Relaxed structures: In0.9375Ga0.0625As/In0.9375Al0.0625As0.3125P0.6875 on In0.4375Ga0.5625As(001)

Each layer is strained to the substrate's lattice, and an alloy is one quasirandom cell.

Bulk In0.9375Ga0.0625As, strained in its (001) plane (In0.9375Ga0.0625As), relaxed in r2SCAN+rVV10:
{"group": "P-4m2", "cell": {"a": 8.26, "c": 12.592}, "sites": [["As", "4j", 0, 0.2498, 0.3748], ["As", "4j", 0, 0.2513, 0.8728], ["As", "4k", 0.2501, 0.5, 0.1252], ["As", "4k", 0.2617, 0.5, 0.6175], ["Ga", "1c", 0.5, 0.5, 0.5], ["In", "1a", 0, 0, 0], ["In", "1b", 0.5, 0.5, 0], ["In", "1d", 0, 0, 0.5], ["In", "2g", 0, 0.5, 0.4998], ["In", "2g", 0, 0.5, 0.9997], ["In", "8l", 0.252, 0.2529, 0.7476]]}

Bulk In0.9375Al0.0625As0.3125P0.6875, strained in its (001) plane (1 Al, 5 As, 15 In and 11 P atoms), relaxed in r2SCAN+rVV10:
32
Lattice="8.2604 0 0 0 8.2604 0 0 0 12.0102" pbc="T T T"
In 0.015 0.022 0.699
In 4.115 0.017 0.708
In 4.159 4.117 0.68
In 8.233 4.111 0.672
P 6.201 0 2.185
As 2.061 4.142 2.217
P 6.202 4.13 2.187
P 2.059 8.25 2.211
In 2.064 2.022 3.714
In 6.198 2.069 3.66
In 6.235 6.19 3.704
In 2.023 6.238 3.761
As 4.148 2.068 5.256
As 8.244 2.068 5.258
As 4.136 6.188 5.281
P 8.252 6.189 5.282
In 4.154 0.012 6.833
In 0.019 4.152 6.824
In 8.236 8.232 6.793
In 4.109 4.112 6.864
P 6.204 4.136 8.296
P 6.206 8.255 8.299
As 2.054 0.097 8.386
P 2.054 4.032 8.387
Al 2.059 2.109 9.811
In 6.202 2.062 9.765
In 2.065 6.155 9.811
In 6.196 6.2 9.771
P 0.09 2.065 11.168
P 4.042 2.065 11.168
P 4.145 6.201 11.256
P 8.246 6.2 11.257

A superlattice of the two layers (1 Al, 33 As, 1 Ga, 46 In and 15 P atoms), relaxed in r2SCAN:
96
Lattice="8.2604 0 0 0 8.2604 0 0 0 36.8957" pbc="T T T"
In 4.132 4.136 0.822
In 8.259 4.175 0.78
In 8.248 8.221 0.8
In 4.142 8.258 0.84
As 2.053 0.003 2.39
As 2.053 4.129 2.386
As 6.207 4.135 2.381
As 6.207 8.257 2.404
In 2.054 2.066 3.985
In 6.205 2.071 3.964
In 2.064 6.196 3.961
In 6.196 6.19 3.965
As 4.131 6.194 5.532
As 8.259 6.194 5.536
As 4.147 2.067 5.555
As 8.243 2.067 5.574
In 4.155 4.146 7.125
In 8.235 4.15 7.133
In 4.156 8.245 7.123
In 8.234 8.241 7.131
As 2.067 0.001 8.662
As 2.067 4.128 8.661
As 6.193 4.227 8.759
As 6.193 8.163 8.759
In 2.065 2.066 10.23
In 6.195 2.065 10.23
In 2.066 6.194 10.228
Ga 6.195 6.194 10.227
As 4.228 6.192 11.698
As 8.163 6.192 11.699
As 0.001 2.067 11.798
As 4.129 2.067 11.798
In 4.15 4.156 13.333
In 8.24 4.155 13.335
In 4.146 8.233 13.324
In 8.245 8.234 13.326
As 2.066 4.149 14.897
As 6.194 4.133 14.938
As 2.067 8.239 14.891
As 6.194 8.256 14.914
In 2.07 2.061 16.467
In 6.189 2.052 16.494
In 2.066 6.196 16.497
In 6.195 6.207 16.498
As 0.003 2.049 18.057
As 4.126 2.049 18.079
As 4.133 6.209 18.07
As 8.258 6.208 18.067
In 4.167 4.139 19.631
In 8.225 4.128 19.614
In 4.13 8.248 19.681
In 0 8.258 19.665
P 6.204 4.149 21.141
As 2.058 4.143 21.151
P 2.057 8.241 21.156
P 6.203 8.237 21.162
In 2.064 2.021 22.646
In 6.199 2.072 22.593
In 2.022 6.233 22.706
In 6.236 6.183 22.677
As 4.147 2.069 24.183
As 8.245 2.068 24.188
As 4.129 6.184 24.227
P 8.259 6.185 24.231
In 8.239 8.235 25.722
In 4.152 0.015 25.76
In 0.021 4.146 25.755
In 4.106 4.106 25.794
P 6.204 4.136 27.216
P 6.206 8.256 27.218
As 2.055 0.1 27.308
P 2.054 4.03 27.31
Al 2.061 2.111 28.725
In 6.203 2.063 28.677
In 2.066 6.155 28.722
In 6.196 6.2 28.684
P 0.091 2.069 30.071
P 4.042 2.069 30.072
P 4.144 6.199 30.163
P 8.248 6.199 30.164
In 0.02 0.027 31.601
In 4.112 0.02 31.61
In 4.16 4.116 31.591
In 8.234 4.109 31.583
P 6.202 0.013 33.069
As 2.061 4.14 33.124
P 6.202 4.122 33.093
P 2.06 8.257 33.11
In 2.064 2.022 34.617
In 6.198 2.06 34.564
In 2.02 6.244 34.648
In 6.236 6.205 34.57
As 4.149 6.207 36.143
P 8.238 6.208 36.147
As 4.146 2.058 36.16
As 8.246 2.058 36.162
